Relaxed structures: amorphous Sr51Si49 oxynitride with 40% N

A learned potential made each cell by melting and quenching, and set its density. DFT then relaxed only the atoms.

A cell of the glass (N18O27Si18Sr18), relaxed in r2SCAN:
81
Lattice="10.6924 0 0 0 10.6924 0 0 0 10.6924" pbc="T T T"
Sr 5.069 4.121 0.029
O 4.788 10.469 0.133
Sr 10.048 2.768 0.393
N 1.217 5.109 0.607
Si 9.454 8.449 0.884
O 5.671 6.658 1.164
Sr 7.281 0.857 1.632
N 3.044 7.094 1.565
N 10.525 7.364 1.569
N 9.262 4.79 1.721
Si 2.46 5.516 1.749
Si -0.001 5.696 1.735
O 2.5 10.335 1.685
Si 4.128 10.397 1.681
O 6.923 3.412 1.899
O 3.545 4.319 1.945
Si 4.591 7.408 2.145
N 8.594 9.243 2.094
N 4.919 9.064 2.34
Sr 2.262 2.219 2.437
O 4.578 1.046 2.537
Sr 7.613 6.634 2.471
Si 8.352 3.695 2.729
N 9.192 2.182 2.835
N 1.234 5.513 3.047
Sr 1.466 8.333 3.193
O 4.919 6.698 3.662
Si 8.756 9.194 3.82
Sr 5.209 4.117 3.875
N 7.89 4.474 4.22
Si 9.317 1.291 4.303
Sr 5.518 10.382 4.345
O 7.71 8.053 4.444
N 8.178 10.685 4.433
Si 1.814 5.238 4.623
O 10.178 8.72 4.578
O 0.176 0.999 4.769
O 2.744 3.921 4.755
O 2.691 6.66 5.037
Si 4.361 6.967 5.225
O 8.807 2.24 5.595
Si 7.75 3.523 5.624
O 0.636 5.283 5.747
Sr 9.104 6.377 5.673
N 4.568 8.566 5.8
O 6.277 2.828 5.874
N 5.013 5.752 6.192
Sr 0.595 10.039 6.526
Sr 7.183 9.119 6.577
Sr 0.202 3.036 6.667
O 8.365 4.236 6.963
Sr 4.2 3.514 7.337
O 7.274 6.984 7.458
Si 4.177 8.819 7.457
O 2.241 2.182 7.584
Si 5.799 6.249 7.605
Sr 1.753 6.405 7.63
O 2.563 8.737 7.76
Sr 7.168 1.697 8.026
O 10.196 7.534 8.015
N 5.125 10.103 8.119
O 4.787 7.443 8.298
O 8.859 9.817 8.29
N 0.19 0.95 8.6
O 6.024 5.098 8.723
O 0.202 4.398 8.919
Si 1.763 1.558 9.007
O 2.868 4.846 9.11
Sr 8.568 5.45 9.058
Si 9.426 8.411 9.126
N 5.191 2.052 9.245
O 2.836 0.335 9.349
Si 4.509 0.546 9.297
Si 9.722 0.129 9.436
Si 1.565 4.224 9.864
O 8.566 1.03 10.143
Sr 6.072 8.373 10.214
N 8.454 7.686 10.296
N 10.304 9.435 10.306
N 1.733 2.592 10.37
Sr 2.079 8.851 10.425

A cell of the glass (N18O27Si18Sr18), relaxed in r2SCAN:
81
Lattice="10.6924 0 0 0 10.6924 0 0 0 10.6924" pbc="T T T"
Si 2.701 0.182 0.032
Si 7.719 0.191 0.219
Si 1.621 8.68 0.177
N 4.812 6.615 0.27
N 9.235 10.152 0.411
O 6.606 9.704 0.542
O 2.53 1.547 0.837
O 3.045 9.401 0.797
Sr 0.039 1.496 1.126
O 0.739 8.025 1.329
O 7.673 1.446 1.406
Sr 8.016 4.408 1.515
Sr 2.826 3.788 1.718
Si 5.478 6.112 1.724
O 10.629 3.888 1.759
O 7.046 6.619 1.841
N 5.273 4.425 1.989
N 5.339 0.929 2.588
O 9.638 6.055 2.862
Sr 5.973 9.181 2.887
Si 6.925 1.399 2.991
O 4.802 6.963 3.041
Sr 9.701 8.933 2.965
Si 0.077 4.909 3.076
O 1.645 5.406 3.09
Sr 2.443 7.744 3.097
O 0.344 0.535 3.216
N 7.064 3.006 3.614
Si 5.523 3.807 3.586
N 7.706 0.206 4.033
Si 4.386 1.086 4.015
O 4.109 2.817 3.972
N 3.057 0.003 4.084
Si 1.392 10.631 4.356
O 10.515 4.167 4.518
O 0.914 9.033 4.46
Sr 9.593 1.891 4.787
N 5.454 4.961 4.845
Si 5.016 6.587 4.751
Sr 8.153 5.549 4.96
O 3.473 6.92 5.2
N 6.065 7.758 5.373
N 5.31 0.784 5.46
Sr 2.367 4.753 5.464
Si 6.968 0.396 5.653
O 0.892 0.62 5.773
O 8.689 7.675 5.951
Sr 4.075 9.279 6.076
N 7.87 1.531 6.678
Si 7.232 8.047 6.651
Sr 5.701 3.173 6.759
Sr 10.61 8.785 6.77
N 7.173 9.796 6.937
O 7.808 4.663 7.224
O 2.897 3.281 7.458
O 2.302 8.463 7.53
Si 8.04 0.334 7.935
Sr 1.698 1.118 7.924
N 1.556 5.682 7.96
N 7.026 7.227 8.192
N 9.745 0.091 8.312
Si 2.457 7.065 8.304
Sr 9.062 3.045 8.445
O 4.047 6.653 8.446
Si 7.236 5.538 8.501
Si 2.131 4.186 8.575
N 5.861 4.623 9.074
O 0.852 3.335 9.182
N 7.343 0.959 9.426
O 10.187 8.26 9.383
O 3.752 0.379 9.514
Si 4.592 5.579 9.644
Sr 4.969 8.792 9.598
O 8.459 5.309 9.721
Si 10.153 9.875 9.692
O 3.219 4.516 9.863
O 2.111 7.474 9.907
Sr 0.149 5.921 10.219
N 1.16 10.207 10.168
Sr 7.992 7.728 10.504
Sr 5.307 2.135 10.672

A cell of the glass (N18O26Si17Sr19), relaxed in r2SCAN:
80
Lattice="10.6765 0 0 0 10.6765 0 0 0 10.6765" pbc="T T T"
N 0.996 1.532 0.046
Si 0.712 3.193 0.071
N 9.832 6.199 0.238
Sr 5.376 9.524 0.17
Sr 9.486 10.557 0.365
N 2.901 10.222 0.661
Sr 2.996 6.046 0.921
Sr 6.766 6.25 1.148
N 0.982 8.3 1.315
O 8.336 1.587 1.482
O 0.079 3.813 1.515
Si 10.154 7.457 1.453
O 8.825 8.451 1.48
O 5.935 0.631 1.633
Si 9.739 5.143 1.603
O 4.947 4.642 1.652
O 4.958 7.731 1.729
O 8.243 4.382 1.893
Sr 3.654 1.775 2.014
Si 1.962 9.585 1.968
Si 7.2 1.102 2.543
O 1.068 0.075 2.745
N 10.022 6.337 2.791
Sr 10.234 1.949 2.961
Si 4.912 5.021 3.255
Si 4.35 7.842 3.259
N 3.038 9.084 3.329
N 6.68 2.529 3.414
Si 7.637 4.041 3.46
O 7.975 0.151 3.628
N 3.755 6.246 3.635
N 6.515 5.292 3.817
O 4.251 3.584 3.928
Sr 8.084 8.373 3.912
N 4.453 0.945 4.348
Sr 1.095 6.826 4.311
N 5.405 8.717 4.316
Si 5.307 2.379 4.479
N 8.911 3.747 4.506
Si 4.199 9.947 4.503
Sr 1.221 10.431 5.137
O 0.127 2.091 5.412
O 10.325 8.58 5.352
Si 10.181 3.656 5.648
O 0.724 4.778 5.629
Sr 7.986 1.431 5.783
O 5.732 2.829 5.987
Sr 3.324 4.567 6.001
O 3.506 9.798 6.01
Sr 7.195 4.975 6.422
O 8.106 7.715 6.629
Sr 5.625 8.419 6.774
Si 9.546 8.577 6.81
N 9.42 3.683 7.176
O 4.999 6.01 7.233
N 9.276 10.196 7.331
Sr 4.231 1.163 7.362
O 6.505 10.664 7.463
N 2.569 3.215 7.814
O 10.438 7.71 7.922
Sr 0.408 1.58 7.966
Si 7.923 0.02 8.333
Sr 0.697 5.211 8.317
O 2.232 0.08 8.719
Si 8.771 3.252 8.686
Si 4.649 6.071 8.825
N 8.271 1.631 8.855
O 7.657 4.365 9.116
O 3.192 6.795 9.089
Sr 8.32 7.172 9.176
Si 3.196 3.411 9.367
O 4.538 4.528 9.447
Sr 1.608 8.556 9.409
O 5.813 6.953 9.58
O 7.701 9.651 9.593
O 10.154 3.457 9.651
N 3.836 1.916 10.059
Si 2.489 0.786 10.209
N 2.033 4.155 10.405
Sr 6.368 2.804 10.619

A cell of the glass (N18O27Si18Sr18), relaxed in r2SCAN:
81
Lattice="10.6924 0 0 0 10.6924 0 0 0 10.6924" pbc="T T T"
N 0.738 3.628 0.046
N 2.336 6.033 0.228
O 9.771 8.685 0.363
O 7.159 8.982 0.903
Sr 7.463 0.842 0.974
O 3.2 2.918 1.025
Sr 6.793 5.74 1.042
O 2.725 8.546 0.992
O 9.067 2.745 1.121
O 1.169 1.187 1.213
Si 4.774 2.557 1.201
Si 1.577 2.762 1.292
Si 8.641 8.744 1.59
Si 2.693 7.012 1.657
O 5.6 3.712 2.098
O 4.236 6.73 2.087
Sr 0.863 9.547 2.132
N 5.126 1.288 2.287
O 9.056 10.1 2.481
Sr 10.279 5.442 2.592
N 8.608 7.36 2.552
Sr 4.891 9.13 2.587
O 1.214 3.321 2.756
N 1.531 6.966 2.911
Sr 9.932 1.72 3.145
Si 5.928 2.454 3.374
O 7.506 2.09 3.545
O 2.765 10.101 3.565
O 7.44 5.311 3.677
Si 7.642 6.941 3.857
Sr 2.941 1.88 3.975
Sr 4.822 5.427 4.091
N 6.125 7.765 4.26
Si 1.472 6.921 4.62
N 5.174 2.884 4.812
N 0.601 0.352 4.939
Si 2.012 10.066 5.017
O 10.445 2.955 5.298
O 2.763 6.145 5.305
N 0.05 6.242 5.279
O 1.574 8.478 5.282
Sr 8.035 3.629 5.498
N 8.209 7.231 5.497
Sr 9.266 9.617 5.455
Si 6.569 7.577 5.929
Si 0.11 1.564 6.143
N 3.207 10.547 6.121
Sr 5.643 0.679 6.169
Si 9.568 6.733 6.392
Sr 1.386 4.41 6.577
O 5.712 6.314 6.554
Sr 3.744 7.997 6.619
N 9.244 1.125 6.818
O 6.39 8.913 6.858
N 1.462 1.879 7.174
O 8.906 5.422 7.288
O 9.8 7.987 7.432
Si 2.694 0.721 7.52
N 6.804 2.103 8.025
Sr 5.314 4.287 7.961
Si 8.482 1.743 8.243
N 4.124 1.337 8.252
O 1.998 10.278 8.591
Si 9.544 4.943 8.735
N 0.462 5.493 8.687
N 9.394 3.149 8.878
O 2.963 4.776 8.925
O 3.356 7.515 8.892
Si 5.586 1.447 9.061
Sr 7.815 9.107 9.121
Sr 0.735 7.994 9.295
O 8.733 0.636 9.447
Sr 0.424 1.189 9.483
O 5.999 0.026 9.741
Si 3.623 6.152 9.732
Si 1.51 4.906 9.867
O 5.173 5.831 9.916
Sr 3.846 9.713 9.929
N 8.932 5.182 10.347
O 5.479 2.502 10.409
Si 9.565 3.61 10.587

A cell of the glass (N18O28Si18Sr19), relaxed in r2SCAN:
83
Lattice="10.7918 0 0 0 10.7918 0 0 0 10.7918" pbc="T T T"
N 5.532 10.461 0.036
Si 3.863 4.756 0.157
N 2.196 5.11 0.209
Sr 3.397 1.412 0.268
Sr 7.288 2.47 0.367
Sr 9.419 6.69 0.394
O 7.057 8.086 0.478
Sr 0.286 3.458 0.794
O 8.159 10.512 0.769
Si 6.692 9.708 0.982
Si 2.773 8.416 1.088
O 1.278 7.517 1.188
O 2.418 9.984 1.155
N 4.525 4.587 1.719
Sr 10.766 10.473 1.755
O 5.492 2.018 2.071
O 3.808 7.904 2.185
O 8.817 3.191 2.252
O 2.94 2.431 2.532
O 8.558 5.894 2.476
O 6.337 9.599 2.542
Sr 5.957 6.641 2.635
Si 4.451 3.157 2.713
O 0.109 4.649 2.999
Sr 4.081 0 3.149
Si 9.241 4.524 3.142
Sr 2.402 5.925 3.072
N 8.45 10.659 3.935
Sr 7.247 2.2 3.97
N 0.116 9.346 4.079
Si 6.972 9.795 4.165
Sr 9.295 7.463 4.314
N 4.892 3.265 4.379
O 6.928 8.147 4.532
Sr 1.176 2.799 4.552
N 8.731 4.391 4.757
O 2.262 7.709 4.826
O 4.989 5.976 4.945
Si 9.768 10.323 4.989
N 5.84 10.688 5.046
Si 1.485 9.111 5.096
N 2.433 10.657 5.115
O 2.733 4.612 5.242
Si 4.36 4.512 5.437
N 10.538 0.856 5.846
Sr 4.471 8.412 5.84
O 9.001 9.364 6.129
Si 9.59 4.645 6.224
Sr 6.951 5.868 6.319
O 9.856 6.297 6.312
Si 1.255 0.171 6.417
Sr 4.218 1.423 6.389
O 0.266 3.973 6.434
Sr 1.593 6.111 6.772
N 1.092 9.273 6.844
Sr 7.654 0.366 6.986
N 4.892 4.191 7.097
N 8.587 4.179 7.504
O 1.891 1.103 7.609
O 3.492 7.155 7.658
Sr 9.816 8.095 7.903
O 5.364 0.217 8.119
Sr 10.585 2.39 8.252
Si 5.087 4.328 8.754
Si 8.13 4.774 8.989
N 5.463 8.282 8.96
N 7.869 6.511 9.055
Si 4.12 7.243 9.116
N 7.586 9.464 9.076
Si 5.813 9.974 9.237
O 8.75 1.06 9.326
O 6.648 4.002 9.285
Sr 1.564 10.019 9.294
O 0.482 6.713 9.482
Si 7.01 7.84 9.55
N 4.658 5.737 9.711
O 4.213 3.383 9.89
Si 8.736 10.386 9.977
O 10.092 9.517 10.138
O 9.09 4.33 10.243
N 2.945 7.845 10.239
Si 1.69 6.636 10.528
O 0.94 1.379 10.696

A cell of the glass (N18O27Si18Sr18), relaxed in r2SCAN:
81
Lattice="10.6924 0 0 0 10.6924 0 0 0 10.6924" pbc="T T T"
O 6.565 0.643 0.548
N 8.261 8.517 0.492
O 2.967 5.206 0.62
Sr 5.757 5.117 0.769
O 2.759 7.838 0.778
O 8.103 5.825 1.114
O 0.295 8.888 1.064
Si 5.062 0.986 1.173
O 1.239 1.538 1.436
O 4.982 2.667 1.4
O 9.672 3.047 1.424
Si 7.738 7.348 1.648
O 6.075 7.517 1.673
Si 1.38 7.86 1.759
O 0.699 6.414 1.936
Si 10.608 2.01 2.284
Sr 7.524 10.224 2.475
N 4.81 0.096 2.614
Sr 2.234 4.858 3.073
Sr 9.106 4.896 3.115
O 1.875 8.57 3.132
N 9.825 0.769 3.168
Sr 2.353 0.39 3.288
N 8.261 7.577 3.303
Sr 4.471 8.3 3.447
O 0.66 3.017 3.483
Sr 5.335 2.391 3.822
O 7.306 1.149 4.356
Sr 10.339 8.713 4.526
Si 8.951 1.244 4.585
O 3.019 2.345 4.638
N 6.709 5.426 4.579
O 3.926 5.658 4.554
Si 7.559 6.93 4.75
Si 0.13 3.436 5.034
N 0.348 5.126 5.011
N 9.26 2.844 5.083
O 6.383 8.075 5.308
Si 5.256 5.321 5.425
O 9.142 0.001 5.708
O 1.956 0.228 5.866
N 8.774 6.727 5.945
O 5.17 3.713 6.008
Si 2.446 1.862 6.06
Si 10.328 6.104 6.235
N 4.229 9.225 6.262
Sr 6.595 0.045 6.43
N 1.059 2.843 6.462
N 0.698 7.342 6.717
Si 5.383 8.048 6.705
Sr 7.777 3.895 6.796
Sr 2.479 5.453 6.921
N 5.101 6.322 6.907
Si 3.015 10.139 6.989
N 3.641 1.479 7.229
Si 4.845 2.778 7.482
O 10.153 4.895 7.549
Sr 10.416 0.064 7.708
O 6.297 2.083 7.702
Si 0.097 3.345 7.881
O 6.317 8.671 7.907
O 9.508 2.397 8.144
N 1.985 9.502 8.165
Si 1.078 7.933 8.298
N 4.326 4.047 8.481
Si 5.214 5.533 8.531
Sr 8.142 7.187 8.463
O 6.797 5.194 8.842
O 0.993 3.492 9.189
N 1.866 6.657 9.152
N 10.291 8.263 9.158
N 4.662 6.626 9.73
O 9.81 10.657 10.196
Sr 8.392 1.902 10.306
Sr 3.031 2.931 10.342
Si 3.068 6.541 10.32
Sr 0.025 5.432 10.445
Sr 5.553 9.001 10.35
Sr 1.815 10.387 10.522
Si 9.744 9.049 10.568
O 3.993 0.592 10.674
